Relaxed structures from a DFT study of SiCl2 adsorbed on bare Mo(110)

They can include metastable forms and reference structures, such as a clean host or a free molecule. Learned potentials proposed many of the starting structures, and made any amorphous part.

A slab (Cl2Mo64Si), relaxed in r2SCAN+rVV10 with the first 32 atoms held:
67
Lattice="10.8912 0 0 -3.6304 10.2683 0 0 0 28" pbc="T T F"
Mo 0.908 1.284 5
Mo 3.63 1.284 5
Mo 6.353 1.284 5
Mo 9.076 1.284 5
Mo 0 3.851 5
Mo 2.723 3.851 5
Mo 5.446 3.851 5
Mo 8.168 3.851 5
Mo -0.908 6.418 5
Mo 1.815 6.418 5
Mo 4.538 6.418 5
Mo 7.261 6.418 5
Mo -1.815 8.985 5
Mo 0.908 8.985 5
Mo 3.63 8.985 5
Mo 6.353 8.985 5
Mo 0 0 7.223
Mo 2.723 0 7.223
Mo 5.446 0 7.223
Mo 8.168 0 7.223
Mo -0.908 2.567 7.223
Mo 1.815 2.567 7.223
Mo 4.538 2.567 7.223
Mo 7.261 2.567 7.223
Mo -1.815 5.134 7.223
Mo 0.908 5.134 7.223
Mo 3.63 5.134 7.223
Mo 6.353 5.134 7.223
Mo -2.723 7.701 7.223
Mo 0 7.701 7.223
Mo 2.723 7.701 7.223
Mo 5.446 7.701 7.223
Mo 0.899 1.272 9.444
Mo 6.362 1.295 9.444
Mo 5.455 3.871 9.431
Mo -0.925 6.413 9.428
Mo 4.555 6.422 9.428
Mo -1.824 8.964 9.431
Mo 3.63 1.284 9.455
Mo 9.076 1.284 9.455
Mo 0.012 3.839 9.472
Mo 8.173 3.85 9.453
Mo 2.726 3.854 9.478
Mo 1.815 6.418 9.475
Mo 7.261 6.418 9.452
Mo 0.904 8.981 9.477
Mo 3.618 8.996 9.472
Mo 6.348 8.985 9.453
Mo 8.171 0.005 11.582
Mo 10.867 0.019 11.588
Mo 7.285 2.548 11.588
Mo 4.627 2.58 11.583
Mo 9.981 2.562 11.582
Mo -1.815 5.13 11.588
Mo 3.65 5.113 11.646
Mo 6.33 5.138 11.568
Mo 0.811 5.176 11.58
Mo -2.699 7.697 11.568
Mo -0.02 7.723 11.646
Mo 2.819 7.659 11.58
Mo 5.445 7.706 11.588
Mo -0.997 10.255 11.582
Mo 5.399 0.025 11.73
Mo 1.862 2.542 11.731
Si 3.63 1.284 13.382
Cl 2.079 4.462 13.546
Cl 1.551 8.374 13.546

A slab (Cl2Mo64Si), relaxed in rev-vdW-DF2 with the first 32 atoms held:
67
Lattice="10.9054 0 0 -3.6351 10.2817 0 0 0 28.0364" pbc="T T F"
Mo 0.909 1.286 5.007
Mo 3.635 1.286 5.007
Mo 6.361 1.286 5.007
Mo 9.088 1.286 5.007
Mo 0 3.856 5.007
Mo 2.727 3.856 5.007
Mo 5.453 3.856 5.007
Mo 8.179 3.856 5.007
Mo -0.909 6.426 5.007
Mo 1.817 6.426 5.007
Mo 4.544 6.426 5.007
Mo 7.27 6.426 5.007
Mo -1.817 8.997 5.007
Mo 0.909 8.997 5.007
Mo 3.635 8.997 5.007
Mo 6.361 8.997 5.007
Mo 0 0 7.232
Mo 2.727 0 7.232
Mo 5.453 0 7.232
Mo 8.179 0 7.232
Mo -0.909 2.57 7.232
Mo 1.817 2.57 7.232
Mo 4.544 2.57 7.232
Mo 7.27 2.57 7.232
Mo -1.817 5.141 7.232
Mo 0.909 5.141 7.232
Mo 3.635 5.141 7.232
Mo 6.361 5.141 7.232
Mo -2.727 7.711 7.232
Mo 0 7.711 7.232
Mo 2.727 7.711 7.232
Mo 5.453 7.711 7.232
Mo 3.635 1.27 9.445
Mo 0.908 1.29 9.476
Mo 6.363 1.286 9.466
Mo 9.089 1.288 9.464
Mo 2.731 3.849 9.469
Mo -0.003 3.858 9.463
Mo 5.443 3.869 9.461
Mo 8.169 3.861 9.474
Mo -0.906 6.424 9.463
Mo 1.824 6.423 9.462
Mo 4.557 6.421 9.473
Mo 7.277 6.43 9.463
Mo -1.82 8.995 9.473
Mo 0.912 8.994 9.463
Mo 3.633 8.998 9.462
Mo 6.357 8.999 9.472
Mo 0.001 0.009 11.609
Mo 8.185 0.009 11.607
Mo 4.549 2.522 11.628
Mo 1.798 2.562 11.589
Mo 7.282 2.553 11.598
Mo 9.987 2.566 11.61
Mo -1.789 5.136 11.595
Mo 0.887 5.143 11.59
Mo -2.71 7.725 11.587
Mo 0.001 7.717 11.6
Mo 2.712 7.74 11.597
Mo 5.458 7.745 11.583
Mo -0.904 10.279 11.597
Mo 1.827 10.261 11.606
Mo 3.617 5.175 11.654
Mo 6.392 5.171 11.687
Si 4.896 3.869 13.615
Cl 3.292 5.409 14.205
Cl 6.596 5.151 14.26

A slab (Cl2Mo64Si), relaxed in vdW-DF2 with the first 32 atoms held:
67
Lattice="11.1831 0 0 -3.7277 10.5435 0 0 0 28.7504" pbc="T T F"
Mo 0.932 1.318 5.134
Mo 3.727 1.318 5.134
Mo 6.523 1.318 5.134
Mo 9.319 1.318 5.134
Mo 0 3.954 5.134
Mo 2.796 3.954 5.134
Mo 5.592 3.954 5.134
Mo 8.387 3.954 5.134
Mo -0.932 6.59 5.134
Mo 1.864 6.59 5.134
Mo 4.66 6.59 5.134
Mo 7.456 6.59 5.134
Mo -1.864 9.226 5.134
Mo 0.932 9.226 5.134
Mo 3.727 9.226 5.134
Mo 6.523 9.226 5.134
Mo 0 0 7.417
Mo 2.796 0 7.417
Mo 5.592 0 7.417
Mo 8.387 0 7.417
Mo -0.932 2.636 7.417
Mo 1.864 2.636 7.417
Mo 4.66 2.636 7.417
Mo 7.456 2.636 7.417
Mo -1.864 5.272 7.417
Mo 0.932 5.272 7.417
Mo 3.727 5.272 7.417
Mo 6.523 5.272 7.417
Mo -2.796 7.907 7.417
Mo 0 7.907 7.417
Mo 2.796 7.907 7.417
Mo 5.592 7.907 7.417
Mo 0.931 1.322 9.719
Mo 3.728 1.304 9.691
Mo 6.522 1.319 9.712
Mo 9.323 1.319 9.707
Mo 2.804 3.948 9.718
Mo -0.003 3.957 9.706
Mo 5.581 3.97 9.714
Mo 8.377 3.96 9.718
Mo -0.931 6.589 9.707
Mo 1.871 6.585 9.705
Mo 4.673 6.581 9.722
Mo 7.46 6.591 9.71
Mo -1.867 9.224 9.717
Mo 0.934 9.223 9.707
Mo 3.725 9.227 9.706
Mo 6.519 9.226 9.716
Mo -0.001 0.006 11.905
Mo 8.395 0.007 11.903
Mo 1.839 2.619 11.881
Mo 4.675 2.593 11.941
Mo 7.479 2.607 11.884
Mo 10.245 2.63 11.907
Mo -1.839 5.269 11.885
Mo 0.908 5.274 11.88
Mo -2.779 7.923 11.886
Mo 0 7.914 11.896
Mo 2.785 7.937 11.886
Mo 5.6 7.937 11.879
Mo -0.926 10.542 11.894
Mo 1.869 10.525 11.901
Mo 3.703 5.301 11.961
Mo 6.549 5.3 11.993
Si 4.967 3.928 14.012
Cl 6.737 5.184 14.686
Cl 3.365 5.467 14.665

A slab (Cl2Mo64Si), relaxed in rev-vdW-DF2 with the first 32 atoms held:
67
Lattice="10.9054 0 0 -3.6351 10.2817 0 0 0 28.0364" pbc="T T F"
Mo 0.909 1.286 5.007
Mo 3.635 1.286 5.007
Mo 6.361 1.286 5.007
Mo 9.088 1.286 5.007
Mo 0 3.856 5.007
Mo 2.727 3.856 5.007
Mo 5.453 3.856 5.007
Mo 8.179 3.856 5.007
Mo -0.909 6.426 5.007
Mo 1.817 6.426 5.007
Mo 4.544 6.426 5.007
Mo 7.27 6.426 5.007
Mo -1.817 8.997 5.007
Mo 0.909 8.997 5.007
Mo 3.635 8.997 5.007
Mo 6.361 8.997 5.007
Mo 0 0 7.232
Mo 2.727 0 7.232
Mo 5.453 0 7.232
Mo 8.179 0 7.232
Mo -0.909 2.57 7.232
Mo 1.817 2.57 7.232
Mo 4.544 2.57 7.232
Mo 7.27 2.57 7.232
Mo -1.817 5.141 7.232
Mo 0.909 5.141 7.232
Mo 3.635 5.141 7.232
Mo 6.361 5.141 7.232
Mo -2.727 7.711 7.232
Mo 0 7.711 7.232
Mo 2.727 7.711 7.232
Mo 5.453 7.711 7.232
Mo 9.1 1.301 9.432
Mo 1.812 6.409 9.428
Mo -1.817 9.014 9.447
Mo 0.915 1.285 9.472
Mo 3.648 1.261 9.463
Mo 6.359 1.288 9.47
Mo 2.738 3.844 9.48
Mo -0.002 3.859 9.455
Mo 5.437 3.853 9.462
Mo 8.165 3.874 9.489
Mo -0.925 6.434 9.483
Mo 4.55 6.41 9.484
Mo 7.272 6.436 9.474
Mo 0.908 8.992 9.472
Mo 3.636 8.994 9.451
Mo 6.37 9.001 9.466
Mo 8.224 0.064 11.611
Mo 4.593 2.541 11.635
Mo 7.318 2.545 11.584
Mo -0.908 2.578 11.597
Mo 1.797 2.565 11.583
Mo -1.751 5.088 11.646
Mo 0.901 5.135 11.591
Mo 3.571 5.163 11.618
Mo -0.009 7.719 11.578
Mo 2.676 7.654 11.61
Mo 8.13 7.736 11.629
Mo -3.605 10.252 11.601
Mo -0.894 10.279 11.595
Mo 5.469 0.011 11.679
Mo 6.343 5.152 11.68
Mo 5.381 7.781 11.655
Si 3.613 9.015 13.411
Cl 4.807 4.207 13.56
Cl 7.904 6.083 13.552

A slab (Cl2Mo64Si), relaxed in vdW-DF2 with the first 32 atoms held:
67
Lattice="11.1831 0 0 -3.7277 10.5435 0 0 0 28.7504" pbc="T T F"
Mo 0.932 1.318 5.134
Mo 3.727 1.318 5.134
Mo 6.523 1.318 5.134
Mo 9.319 1.318 5.134
Mo 0 3.954 5.134
Mo 2.796 3.954 5.134
Mo 5.592 3.954 5.134
Mo 8.387 3.954 5.134
Mo -0.932 6.59 5.134
Mo 1.864 6.59 5.134
Mo 4.66 6.59 5.134
Mo 7.456 6.59 5.134
Mo -1.864 9.226 5.134
Mo 0.932 9.226 5.134
Mo 3.727 9.226 5.134
Mo 6.523 9.226 5.134
Mo 0 0 7.417
Mo 2.796 0 7.417
Mo 5.592 0 7.417
Mo 8.387 0 7.417
Mo -0.932 2.636 7.417
Mo 1.864 2.636 7.417
Mo 4.66 2.636 7.417
Mo 7.456 2.636 7.417
Mo -1.864 5.272 7.417
Mo 0.932 5.272 7.417
Mo 3.727 5.272 7.417
Mo 6.523 5.272 7.417
Mo -2.796 7.907 7.417
Mo 0 7.907 7.417
Mo 2.796 7.907 7.417
Mo 5.592 7.907 7.417
Mo 0.939 1.319 9.716
Mo 3.746 1.294 9.71
Mo 6.522 1.32 9.715
Mo 9.335 1.334 9.673
Mo 2.81 3.942 9.728
Mo -0.003 3.958 9.695
Mo 5.576 3.955 9.719
Mo 8.377 3.971 9.731
Mo -0.951 6.596 9.73
Mo 1.858 6.569 9.667
Mo 4.658 6.577 9.726
Mo 7.455 6.598 9.731
Mo -1.867 9.243 9.694
Mo 0.932 9.217 9.717
Mo 3.727 9.225 9.694
Mo 6.53 9.232 9.71
Mo 8.432 0.063 11.921
Mo 1.835 2.626 11.873
Mo 4.717 2.582 11.946
Mo 7.504 2.605 11.872
Mo -0.936 2.65 11.893
Mo -1.783 5.207 11.948
Mo 0.923 5.266 11.884
Mo 3.654 5.301 11.916
Mo 2.749 7.849 11.917
Mo -0.001 7.919 11.865
Mo 5.523 7.984 11.945
Mo 8.324 7.953 11.937
Mo -3.692 10.51 11.897
Mo -0.913 10.54 11.893
Mo 5.6 0.021 11.977
Mo 6.5 5.287 11.957
Si 3.702 9.245 13.741
Cl 4.868 4.318 13.959
Cl 8.174 6.236 13.951
